Relaxed structures from a DFT study of Ru(dmpd)2 adsorbed on Ru(0001) precovered with 7.5 NH per nm²

They can include metastable forms and reference structures, such as a clean host or a free molecule. Learned potentials proposed many of the starting structures, and made any amorphous part.

A slab (C14H34N12Ru101), relaxed in rev-vdW-DF2 with the first 50 atoms held:
161
Lattice="13.5531 0 0 -6.7765 11.7373 0 0 0 27.5" pbc="T T F"
Ru 0 1.565 6
Ru 2.711 1.565 6
Ru 5.421 1.565 6
Ru 8.132 1.565 6
Ru 10.842 1.565 6
Ru -1.355 3.912 6
Ru 1.355 3.912 6
Ru 4.066 3.912 6
Ru 6.777 3.912 6
Ru 9.487 3.912 6
Ru -2.711 6.26 6
Ru 0 6.26 6
Ru 2.711 6.26 6
Ru 5.421 6.26 6
Ru 8.132 6.26 6
Ru -4.066 8.607 6
Ru -1.355 8.607 6
Ru 1.355 8.607 6
Ru 4.066 8.607 6
Ru 6.776 8.607 6
Ru -5.421 10.955 6
Ru -2.711 10.955 6
Ru 0 10.955 6
Ru 2.711 10.955 6
Ru 5.421 10.955 6
Ru 1.355 0.782 8.138
Ru 4.066 0.782 8.138
Ru 6.777 0.782 8.138
Ru 9.487 0.782 8.138
Ru 12.198 0.782 8.138
Ru 0 3.13 8.138
Ru 2.711 3.13 8.138
Ru 5.421 3.13 8.138
Ru 8.132 3.13 8.138
Ru 10.843 3.13 8.138
Ru -1.355 5.477 8.138
Ru 1.355 5.477 8.138
Ru 4.066 5.477 8.138
Ru 6.777 5.477 8.138
Ru 9.487 5.477 8.138
Ru -2.711 7.825 8.138
Ru 0 7.825 8.138
Ru 2.711 7.825 8.138
Ru 5.421 7.825 8.138
Ru 8.132 7.825 8.138
Ru -4.066 10.172 8.138
Ru -1.355 10.172 8.138
Ru 1.355 10.172 8.138
Ru 4.066 10.172 8.138
Ru 6.777 10.172 8.138
Ru 8.111 1.549 10.216
Ru 0.028 1.57 10.246
Ru 1.351 3.898 10.247
Ru 4.066 3.914 10.239
Ru -2.687 6.285 10.237
Ru 5.412 6.284 10.239
Ru -1.373 8.629 10.223
Ru 4.094 8.6 10.225
Ru 5.44 1.543 10.257
Ru 2.712 1.565 10.282
Ru 10.832 1.551 10.269
Ru -1.336 3.908 10.256
Ru 6.788 3.907 10.291
Ru 9.473 3.903 10.28
Ru -0.005 6.248 10.307
Ru 2.733 6.25 10.323
Ru 8.141 6.265 10.28
Ru -4.042 8.615 10.295
Ru 1.368 8.597 10.28
Ru 6.755 8.588 10.289
Ru -2.717 10.942 10.268
Ru 5.417 10.95 10.286
Ru -5.404 10.965 10.257
Ru -0.004 10.959 10.273
Ru 2.727 10.956 10.287
Ru 4.089 0.738 12.344
Ru 5.382 3.082 12.338
Ru 10.877 3.143 12.341
Ru 8.131 7.882 12.323
Ru 6.835 10.131 12.328
Ru 1.317 10.198 12.323
Ru 12.122 0.731 12.446
Ru 1.372 0.78 12.367
Ru 6.741 0.766 12.383
Ru -2.702 7.839 12.434
Ru 0.089 7.809 12.44
Ru -1.345 10.231 12.368
Ru 9.528 0.752 12.458
Ru -0.008 3.136 12.543
Ru 2.745 3.133 12.451
Ru 8.136 3.178 12.464
Ru 4.126 5.438 12.477
Ru 9.432 5.447 12.462
Ru -1.393 5.455 12.463
Ru 6.858 5.455 12.473
Ru 1.366 5.56 12.497
Ru 2.656 7.813 12.467
Ru 5.436 7.846 12.461
Ru 4.06 10.238 12.464
Ru -4.115 10.164 12.558
N -0.005 1.453 13.638
N 8.088 1.539 13.643
N -1.283 8.684 13.607
N 4.146 3.817 13.704
N -1.446 3.891 13.719
N 1.407 3.95 13.687
N -2.771 6.288 13.675
N 5.504 6.277 13.685
N 4.037 8.655 13.668
N 10.822 0.012 13.801
N 8.149 4.677 13.8
N 1.356 7.08 13.813
H 3.394 0.873 14.422
C -5.22 10.759 14.364
H 7.831 8.127 14.515
H 7.262 10.461 14.49
H -1.276 8.666 14.632
H 1.687 0.064 14.687
H -0.024 1.462 14.668
H 8.086 1.539 14.669
H 4.118 3.831 14.732
H -1.411 3.914 14.747
H 1.429 3.939 14.715
H -2.725 6.235 14.701
H 5.485 6.258 14.712
H 4.023 8.643 14.694
H 10.832 0.018 14.827
H 8.155 4.692 14.826
H 1.343 7.105 14.839
C -4.272 9.752 14.816
C 8.643 8.432 15.216
C 4.108 0.724 15.264
H -4.179 7.616 15.276
H -0.107 10.91 15.336
H 4.775 1.576 15.416
C -3.083 10.055 15.627
C -2.197 11.178 15.652
H -2.674 9.159 16.116
H 8.153 8.54 16.203
C -0.799 11.025 16.192
H 0.752 1.494 16.555
H 6.282 0.181 16.759
H 2.106 2.745 16.751
H -0.693 10.146 16.844
Ru -3.911 11.674 16.873
C 1.695 1.774 17.046
C 1.989 1.25 18.328
H -6.371 11.385 18.341
H -4.109 8.47 18.44
H 7.734 8.986 18.508
H -2.287 10.14 18.531
C -5.315 11.627 18.52
C -2.986 10.976 18.649
C -4.382 10.588 18.747
H 3.502 2.669 18.936
C -4.815 9.162 18.921
H 4.21 0.048 19.249
C 2.71 2.046 19.38
H 1.994 2.721 19.88
H -4.844 8.905 19.994
H 3.149 1.416 20.164

A slab (C14H34N12Ru101), relaxed in rev-vdW-DF2 with the first 50 atoms held:
161
Lattice="13.5531 0 0 -6.7765 11.7373 0 0 0 27.5" pbc="T T F"
Ru 0 1.565 6
Ru 2.711 1.565 6
Ru 5.421 1.565 6
Ru 8.132 1.565 6
Ru 10.842 1.565 6
Ru -1.355 3.912 6
Ru 1.355 3.912 6
Ru 4.066 3.912 6
Ru 6.777 3.912 6
Ru 9.487 3.912 6
Ru -2.711 6.26 6
Ru 0 6.26 6
Ru 2.711 6.26 6
Ru 5.421 6.26 6
Ru 8.132 6.26 6
Ru -4.066 8.607 6
Ru -1.355 8.607 6
Ru 1.355 8.607 6
Ru 4.066 8.607 6
Ru 6.776 8.607 6
Ru -5.421 10.955 6
Ru -2.711 10.955 6
Ru 0 10.955 6
Ru 2.711 10.955 6
Ru 5.421 10.955 6
Ru 1.355 0.782 8.138
Ru 4.066 0.782 8.138
Ru 6.777 0.782 8.138
Ru 9.487 0.782 8.138
Ru 12.198 0.782 8.138
Ru 0 3.13 8.138
Ru 2.711 3.13 8.138
Ru 5.421 3.13 8.138
Ru 8.132 3.13 8.138
Ru 10.843 3.13 8.138
Ru -1.355 5.477 8.138
Ru 1.355 5.477 8.138
Ru 4.066 5.477 8.138
Ru 6.777 5.477 8.138
Ru 9.487 5.477 8.138
Ru -2.711 7.825 8.138
Ru 0 7.825 8.138
Ru 2.711 7.825 8.138
Ru 5.421 7.825 8.138
Ru 8.132 7.825 8.138
Ru -4.066 10.172 8.138
Ru -1.355 10.172 8.138
Ru 1.355 10.172 8.138
Ru 4.066 10.172 8.138
Ru 6.777 10.172 8.138
Ru 5.407 1.579 10.223
Ru 10.871 1.557 10.228
Ru 1.356 3.915 10.238
Ru 8.115 6.248 10.229
Ru 5.435 6.254 10.243
Ru -1.337 8.611 10.249
Ru 1.361 8.591 10.226
Ru 4.057 8.607 10.249
Ru -2.688 10.98 10.238
Ru 5.4 10.969 10.238
Ru -0.027 1.548 10.292
Ru 2.73 1.554 10.291
Ru 8.14 1.558 10.288
Ru -1.352 3.9 10.261
Ru 4.071 3.916 10.252
Ru 6.771 3.933 10.288
Ru 9.498 3.908 10.297
Ru -2.733 6.253 10.251
Ru 0.016 6.275 10.277
Ru 2.715 6.257 10.267
Ru -4.071 8.601 10.288
Ru 6.782 8.598 10.291
Ru -0.01 10.944 10.323
Ru -5.42 10.95 10.274
Ru 2.714 10.962 10.297
Ru 1.36 0.822 12.335
Ru 8.089 3.172 12.336
Ru -1.413 5.452 12.341
Ru -2.645 7.818 12.345
Ru 0.05 3.128 12.371
Ru 5.415 3.128 12.358
Ru 2.71 3.155 12.368
Ru 1.368 5.461 12.383
Ru 4.081 5.478 12.367
Ru 2.711 7.841 12.361
Ru 5.351 7.812 12.377
Ru 4.128 10.119 12.377
Ru 6.832 10.133 12.44
Ru 4.065 0.813 12.476
Ru 6.85 0.776 12.483
Ru 9.424 0.776 12.47
Ru 12.21 0.815 12.484
Ru 10.865 3.201 12.463
Ru 6.764 5.448 12.495
Ru 9.554 5.453 12.46
Ru 0.008 7.809 12.475
Ru 8.158 7.891 12.488
Ru -1.393 10.14 12.481
Ru -4.129 10.158 12.454
Ru 1.388 10.238 12.495
N 10.802 1.624 13.676
N 5.468 1.651 13.68
N 1.369 3.897 13.679
N 5.342 6.283 13.685
N 8.183 6.254 13.668
N -1.392 8.523 13.717
N 1.438 8.587 13.675
N 5.446 10.901 13.656
N -2.777 10.969 13.685
N 8.143 0.014 13.818
N -2.64 4.745 13.783
N -5.426 9.428 13.789
H 1.745 0.28 14.737
H 5.472 1.65 14.707
H 10.772 1.628 14.703
H 1.367 3.888 14.705
H 5.338 6.309 14.711
H 8.191 6.26 14.694
H -1.374 8.545 14.745
H 1.427 8.576 14.701
H -2.762 10.919 14.712
H 5.493 10.868 14.682
H 8.149 0.032 14.843
H -2.65 4.739 14.809
H -5.48 9.582 14.805
H 0.051 0.821 15.117
C 1.022 0.554 15.522
H 3.603 0.93 15.87
H -3.88 8.432 15.878
H 6.83 8.524 15.99
H 3.136 2.593 16.188
H 5.272 9.412 16.21
H 12.262 0.971 16.321
C 3.065 1.565 16.586
H 8.322 7.474 16.555
C 6.277 9.232 16.609
C 1.604 1.186 16.658
C -4.378 8.118 16.809
H -3.177 10.593 17.051
C 12.381 0.399 17.244
Ru -6.11 10.957 17.29
H -3.666 7.49 17.372
H 3.571 1.534 17.562
H 4.684 11.64 17.567
C -4.77 9.286 17.677
C -3.97 10.434 17.79
C 0.966 1.374 17.931
C 6.359 9.189 18.056
C -0.329 0.905 18.287
H 4.306 9.733 18.475
C 7.651 9.272 18.626
H 1.601 1.749 18.739
H -3.826 10.937 18.749
C 5.133 9.165 18.923
H 4.784 8.123 19.022
C 12.782 0.971 19.723
H 7.785 9.367 19.71
H 12.059 0.175 19.946
H 12.274 1.931 19.915
H 5.329 9.551 19.934
H 0.074 0.888 20.421

A slab (C14H34N12Ru101), relaxed in rev-vdW-DF2 with the first 50 atoms held:
161
Lattice="13.5531 0 0 -6.7765 11.7373 0 0 0 27.5" pbc="T T F"
Ru 0 1.565 6
Ru 2.711 1.565 6
Ru 5.421 1.565 6
Ru 8.132 1.565 6
Ru 10.842 1.565 6
Ru -1.355 3.912 6
Ru 1.355 3.912 6
Ru 4.066 3.912 6
Ru 6.777 3.912 6
Ru 9.487 3.912 6
Ru -2.711 6.26 6
Ru 0 6.26 6
Ru 2.711 6.26 6
Ru 5.421 6.26 6
Ru 8.132 6.26 6
Ru -4.066 8.607 6
Ru -1.355 8.607 6
Ru 1.355 8.607 6
Ru 4.066 8.607 6
Ru 6.776 8.607 6
Ru -5.421 10.955 6
Ru -2.711 10.955 6
Ru 0 10.955 6
Ru 2.711 10.955 6
Ru 5.421 10.955 6
Ru 1.355 0.782 8.138
Ru 4.066 0.782 8.138
Ru 6.777 0.782 8.138
Ru 9.487 0.782 8.138
Ru 12.198 0.782 8.138
Ru 0 3.13 8.138
Ru 2.711 3.13 8.138
Ru 5.421 3.13 8.138
Ru 8.132 3.13 8.138
Ru 10.843 3.13 8.138
Ru -1.355 5.477 8.138
Ru 1.355 5.477 8.138
Ru 4.066 5.477 8.138
Ru 6.777 5.477 8.138
Ru 9.487 5.477 8.138
Ru -2.711 7.825 8.138
Ru 0 7.825 8.138
Ru 2.711 7.825 8.138
Ru 5.421 7.825 8.138
Ru 8.132 7.825 8.138
Ru -4.066 10.172 8.138
Ru -1.355 10.172 8.138
Ru 1.355 10.172 8.138
Ru 4.066 10.172 8.138
Ru 6.777 10.172 8.138
Ru 8.123 1.538 10.243
Ru 1.354 3.892 10.232
Ru 4.067 3.916 10.243
Ru -2.682 6.271 10.237
Ru 5.41 6.283 10.238
Ru -1.375 8.63 10.229
Ru 4.095 8.621 10.235
Ru 5.433 1.546 10.253
Ru 0.012 1.554 10.253
Ru 2.704 1.566 10.296
Ru 10.832 1.552 10.258
Ru -1.334 3.91 10.265
Ru 6.782 3.909 10.288
Ru 9.48 3.916 10.268
Ru 2.737 6.239 10.317
Ru 0.006 6.256 10.277
Ru 8.149 6.267 10.281
Ru -4.036 8.608 10.302
Ru 1.364 8.604 10.277
Ru 6.77 8.591 10.284
Ru -2.718 10.938 10.27
Ru -0.013 10.947 10.26
Ru -5.408 10.953 10.251
Ru 2.732 10.964 10.269
Ru 5.405 10.956 10.319
Ru 4.093 0.735 12.346
Ru 5.382 3.077 12.342
Ru 8.139 7.88 12.33
Ru 6.797 10.146 12.333
Ru 1.391 0.766 12.383
Ru 6.712 0.776 12.368
Ru 10.878 3.115 12.351
Ru -0.001 3.194 12.447
Ru -1.398 5.426 12.367
Ru 0.089 7.81 12.432
Ru -1.337 10.206 12.372
Ru 1.352 10.203 12.356
Ru 12.179 0.775 12.465
Ru 2.732 3.14 12.455
Ru 8.103 3.204 12.458
Ru 4.131 5.441 12.478
Ru 9.47 5.434 12.467
Ru 1.342 5.55 12.476
Ru 6.866 5.466 12.465
Ru -2.699 7.806 12.46
Ru 2.661 7.786 12.473
Ru 5.456 7.838 12.454
Ru -4.109 10.168 12.544
Ru 4.073 10.183 12.494
Ru 9.479 0.795 12.568
N 0.043 1.558 13.615
N -1.285 8.663 13.616
N 7.967 1.614 13.664
N 10.877 1.666 13.722
N 4.136 3.82 13.703
N 1.348 3.965 13.682
N -2.693 6.193 13.69
N 5.52 6.272 13.682
N 4.085 8.59 13.675
N 2.638 10.89 13.718
N 8.158 4.698 13.793
N 1.348 7.06 13.803
C -5.217 10.784 14.342
H 3.403 0.896 14.381
H 7.834 8.16 14.517
H 7.268 10.485 14.485
H 0.046 1.608 14.642
H -1.255 8.64 14.641
H 1.691 0.087 14.68
H 7.969 1.625 14.691
H 10.914 1.653 14.75
H 4.114 3.838 14.731
H 1.369 3.957 14.709
H -2.663 6.153 14.716
H 5.51 6.267 14.709
H 4.068 8.573 14.702
H 2.674 10.885 14.745
H 8.155 4.698 14.82
H 1.327 7.066 14.829
C -4.26 9.78 14.791
C 4.156 0.745 15.19
H -4.155 7.641 15.232
C 8.665 8.458 15.2
H -0.089 10.877 15.249
H 4.835 1.591 15.315
C -3.072 10.091 15.605
C -2.166 11.198 15.596
H -2.669 9.2 16.108
C -0.761 11.032 16.115
H 8.199 8.557 16.199
H 0.853 1.611 16.531
H 6.348 0.198 16.651
H 2.235 2.835 16.69
Ru 2.931 0.013 16.839
H -0.661 10.17 16.791
C 1.808 1.878 17.006
C 2.106 1.365 18.291
H -6.286 11.537 18.34
C 1.553 0.02 18.506
H -4.087 8.571 18.454
H 7.768 9.128 18.512
H -2.232 10.198 18.49
C -2.909 11.052 18.608
C -4.312 10.699 18.731
H 3.647 2.77 18.86
C -4.778 9.285 18.925
H 4.316 0.122 19.189
C 2.857 2.158 19.323
H 2.157 2.842 19.833
H -4.816 9.042 20.001
H 3.304 1.529 20.103

A slab (C14H34N12Ru101), relaxed in rev-vdW-DF2 with the first 50 atoms held:
161
Lattice="13.5531 0 0 -6.7765 11.7373 0 0 0 27.5" pbc="T T F"
Ru 0 1.565 6
Ru 2.711 1.565 6
Ru 5.421 1.565 6
Ru 8.132 1.565 6
Ru 10.842 1.565 6
Ru -1.355 3.912 6
Ru 1.355 3.912 6
Ru 4.066 3.912 6
Ru 6.777 3.912 6
Ru 9.487 3.912 6
Ru -2.711 6.26 6
Ru 0 6.26 6
Ru 2.711 6.26 6
Ru 5.421 6.26 6
Ru 8.132 6.26 6
Ru -4.066 8.607 6
Ru -1.355 8.607 6
Ru 1.355 8.607 6
Ru 4.066 8.607 6
Ru 6.776 8.607 6
Ru -5.421 10.955 6
Ru -2.711 10.955 6
Ru 0 10.955 6
Ru 2.711 10.955 6
Ru 5.421 10.955 6
Ru 1.355 0.782 8.138
Ru 4.066 0.782 8.138
Ru 6.777 0.782 8.138
Ru 9.487 0.782 8.138
Ru 12.198 0.782 8.138
Ru 0 3.13 8.138
Ru 2.711 3.13 8.138
Ru 5.421 3.13 8.138
Ru 8.132 3.13 8.138
Ru 10.843 3.13 8.138
Ru -1.355 5.477 8.138
Ru 1.355 5.477 8.138
Ru 4.066 5.477 8.138
Ru 6.777 5.477 8.138
Ru 9.487 5.477 8.138
Ru -2.711 7.825 8.138
Ru 0 7.825 8.138
Ru 2.711 7.825 8.138
Ru 5.421 7.825 8.138
Ru 8.132 7.825 8.138
Ru -4.066 10.172 8.138
Ru -1.355 10.172 8.138
Ru 1.355 10.172 8.138
Ru 4.066 10.172 8.138
Ru 6.777 10.172 8.138
Ru -1.36 3.903 10.25
Ru 9.469 3.905 10.222
Ru 2.716 6.238 10.228
Ru 0.018 6.258 10.248
Ru -1.337 8.634 10.236
Ru 6.761 8.629 10.245
Ru -0.019 10.967 10.236
Ru 5.451 10.951 10.243
Ru 0.005 1.557 10.262
Ru 2.71 1.568 10.261
Ru 5.442 1.567 10.285
Ru 8.127 1.571 10.258
Ru 10.848 1.565 10.289
Ru 1.38 3.922 10.265
Ru 4.072 3.917 10.272
Ru 6.794 3.894 10.286
Ru -2.717 6.248 10.286
Ru 5.407 6.257 10.26
Ru 8.138 6.26 10.272
Ru -4.066 8.607 10.273
Ru 1.341 8.585 10.321
Ru 4.064 8.604 10.286
Ru -5.437 10.938 10.269
Ru -2.689 10.945 10.286
Ru 2.715 10.95 10.286
Ru 4.07 0.818 12.332
Ru 2.698 3.087 12.322
Ru 6.698 5.44 12.327
Ru -1.285 5.468 12.341
Ru 1.418 0.832 12.386
Ru 9.469 0.8 12.375
Ru -0.01 3.076 12.376
Ru 5.386 3.167 12.355
Ru 4.137 5.462 12.382
Ru 5.481 7.796 12.356
Ru -4.044 10.226 12.369
Ru 6.757 0.807 12.465
Ru 12.173 0.865 12.466
Ru 10.923 3.131 12.457
Ru 8.123 3.158 12.472
Ru 1.346 5.453 12.462
Ru 9.494 5.541 12.452
Ru -2.779 7.802 12.461
Ru -0.044 7.785 12.488
Ru 8.165 7.767 12.48
Ru 2.739 7.886 12.474
Ru 1.423 10.127 12.474
Ru -1.396 10.162 12.459
Ru 3.995 10.166 12.465
Ru 6.788 10.175 12.578
N 2.803 6.221 13.631
N 8.148 1.571 13.679
N 9.533 3.971 13.659
N -0.033 6.171 13.725
N 6.755 8.481 13.717
N -1.437 8.604 13.695
N -0.02 10.95 13.651
N 5.322 11.03 13.686
N -5.277 11.059 13.69
N -1.297 2.405 13.784
N 9.488 7.038 13.793
N 2.72 9.386 13.816
H 8.133 1.566 14.707
H 5.711 2.488 14.666
H 9.553 3.972 14.686
H 2.783 6.229 14.657
H 6.778 8.464 14.745
H -1.446 8.594 14.722
H -0.021 10.937 14.679
H -5.245 11.082 14.716
H 5.288 11.053 14.713
H 4.611 1.078 14.816
H -1.329 2.401 14.81
H -0.025 6.195 14.753
H -4.054 7.039 14.819
H 2.731 9.409 14.842
H 0.984 1.786 15.302
H 5.066 6.094 15.306
C 5.804 3.217 15.482
C 3.877 1.079 15.631
H 6.815 3.627 15.587
H 3.471 0.084 15.841
C 2.992 2.165 15.875
C 3.404 3.541 15.936
C 4.736 4.058 15.867
C 1.559 1.873 16.243
C 4.992 5.496 16.234
H 2.631 4.241 16.273
H 1.48 0.922 16.791
H 5.954 5.591 16.76
H 6.57 0.123 16.934
H 1.105 2.668 16.854
H 4.2 5.917 16.87
H 7.378 1.773 17.093
Ru 4.721 2.32 17.249
C 6.552 1.12 17.387
C 5.929 1.27 18.654
H 2.414 2.651 18.939
H -1.591 10.993 18.913
C 3.411 2.209 19.03
C 5.806 2.684 19.067
H 6.659 3.369 19.132
H 3.271 4.929 19.162
C 4.477 3.143 19.288
H 5.025 5.243 19.315
C 5.583 0.086 19.516
H 3.398 1.207 19.453
C 4.205 4.583 19.629
H -0.278 11.464 20.017
H 4.865 0.325 20.311
H 4.081 4.691 20.72

A slab (C14H34N12Ru101), relaxed in rev-vdW-DF2 with the first 50 atoms held:
161
Lattice="13.5531 0 0 -6.7765 11.7373 0 0 0 27.5" pbc="T T F"
Ru 0 1.565 6
Ru 2.711 1.565 6
Ru 5.421 1.565 6
Ru 8.132 1.565 6
Ru 10.842 1.565 6
Ru -1.355 3.912 6
Ru 1.355 3.912 6
Ru 4.066 3.912 6
Ru 6.777 3.912 6
Ru 9.487 3.912 6
Ru -2.711 6.26 6
Ru 0 6.26 6
Ru 2.711 6.26 6
Ru 5.421 6.26 6
Ru 8.132 6.26 6
Ru -4.066 8.607 6
Ru -1.355 8.607 6
Ru 1.355 8.607 6
Ru 4.066 8.607 6
Ru 6.776 8.607 6
Ru -5.421 10.955 6
Ru -2.711 10.955 6
Ru 0 10.955 6
Ru 2.711 10.955 6
Ru 5.421 10.955 6
Ru 1.355 0.782 8.138
Ru 4.066 0.782 8.138
Ru 6.777 0.782 8.138
Ru 9.487 0.782 8.138
Ru 12.198 0.782 8.138
Ru 0 3.13 8.138
Ru 2.711 3.13 8.138
Ru 5.421 3.13 8.138
Ru 8.132 3.13 8.138
Ru 10.843 3.13 8.138
Ru -1.355 5.477 8.138
Ru 1.355 5.477 8.138
Ru 4.066 5.477 8.138
Ru 6.777 5.477 8.138
Ru 9.487 5.477 8.138
Ru -2.711 7.825 8.138
Ru 0 7.825 8.138
Ru 2.711 7.825 8.138
Ru 5.421 7.825 8.138
Ru 8.132 7.825 8.138
Ru -4.066 10.172 8.138
Ru -1.355 10.172 8.138
Ru 1.355 10.172 8.138
Ru 4.066 10.172 8.138
Ru 6.777 10.172 8.138
Ru 5.407 1.579 10.221
Ru 10.872 1.556 10.228
Ru 1.356 3.917 10.235
Ru 4.072 3.916 10.249
Ru 8.115 6.248 10.226
Ru 5.436 6.255 10.242
Ru 1.36 8.591 10.227
Ru 4.058 8.607 10.249
Ru -2.689 10.979 10.242
Ru 5.403 10.968 10.243
Ru -0.025 1.547 10.29
Ru 2.727 1.55 10.285
Ru 8.141 1.557 10.287
Ru -1.35 3.901 10.26
Ru 6.772 3.934 10.286
Ru 9.497 3.909 10.293
Ru -2.732 6.253 10.251
Ru 0.015 6.276 10.278
Ru 2.714 6.258 10.267
Ru -4.069 8.603 10.288
Ru -1.337 8.612 10.25
Ru 6.782 8.601 10.295
Ru -5.422 10.95 10.283
Ru -0.011 10.943 10.324
Ru 2.716 10.961 10.299
Ru 1.359 0.822 12.335
Ru 8.089 3.172 12.335
Ru -1.414 5.451 12.345
Ru -2.645 7.818 12.346
Ru 0.053 3.127 12.369
Ru 5.417 3.124 12.353
Ru 2.711 3.151 12.357
Ru 10.865 3.202 12.45
Ru 1.371 5.466 12.384
Ru 4.084 5.479 12.36
Ru 2.711 7.842 12.361
Ru 5.351 7.81 12.378
Ru 4.133 10.123 12.379
Ru 4.061 0.816 12.476
Ru 6.852 0.775 12.48
Ru 9.424 0.777 12.471
Ru 12.217 0.818 12.487
Ru 6.763 5.447 12.495
Ru 9.552 5.453 12.456
Ru 0.009 7.809 12.478
Ru 8.159 7.888 12.473
Ru -1.396 10.144 12.488
Ru 6.834 10.134 12.469
Ru -4.131 10.16 12.471
Ru 1.388 10.238 12.496
N 5.472 1.647 13.677
N 10.805 1.632 13.668
N 1.383 3.9 13.668
N 5.341 6.278 13.686
N 8.184 6.259 13.665
N -1.393 8.523 13.718
N 1.44 8.588 13.678
N 5.443 10.913 13.67
N -2.782 10.983 13.694
N 8.143 0.014 13.818
N -2.652 4.738 13.776
N -5.418 9.393 13.806
H 5.476 1.634 14.703
H 10.799 1.66 14.694
H 1.403 3.861 14.696
H 5.337 6.295 14.712
H 8.189 6.279 14.691
H -1.386 8.544 14.745
H 1.431 8.578 14.704
H 5.453 10.917 14.696
H -2.78 10.972 14.722
H 8.145 0.034 14.844
H -2.683 4.707 14.801
H -5.419 9.416 14.832
H -0.593 3.34 15.098
H 1.111 1.429 15.247
H 3.652 2.692 15.44
H 3.401 4.45 15.397
H -0.42 5.674 15.763
C 3.729 3.616 16.034
C -0.747 3.062 16.148
C 0.659 1.132 16.203
H 4.799 3.787 16.255
H 11.26 0.326 16.391
H 0.939 0.129 16.55
C -0.61 1.659 16.597
C -0.912 5.516 16.735
H -1.947 5.893 16.652
H 1.937 5.412 17.048
C -0.944 4.063 17.136
C 11.839 0.826 17.191
C 2.946 3.539 17.311
H -0.411 6.124 17.502
Ru 0.839 2.787 17.641
H 3.359 1.421 17.668
H 12.246 0.034 17.838
H 11.118 1.419 17.77
C 2.11 4.609 17.772
C 2.893 2.33 18.066
C -0.99 3.672 18.513
H 1.224 0.376 18.787
H 2.101 4.944 18.808
H -1.607 2.842 18.851
H -0.882 4.478 19.245
C 1.058 1.346 19.266
C 2.096 2.321 19.304
H 0.331 1.333 20.084
H 2.951 4.067 20.297
C 2.375 3.16 20.52
H 1.442 3.446 21.032
H 2.977 2.573 21.234
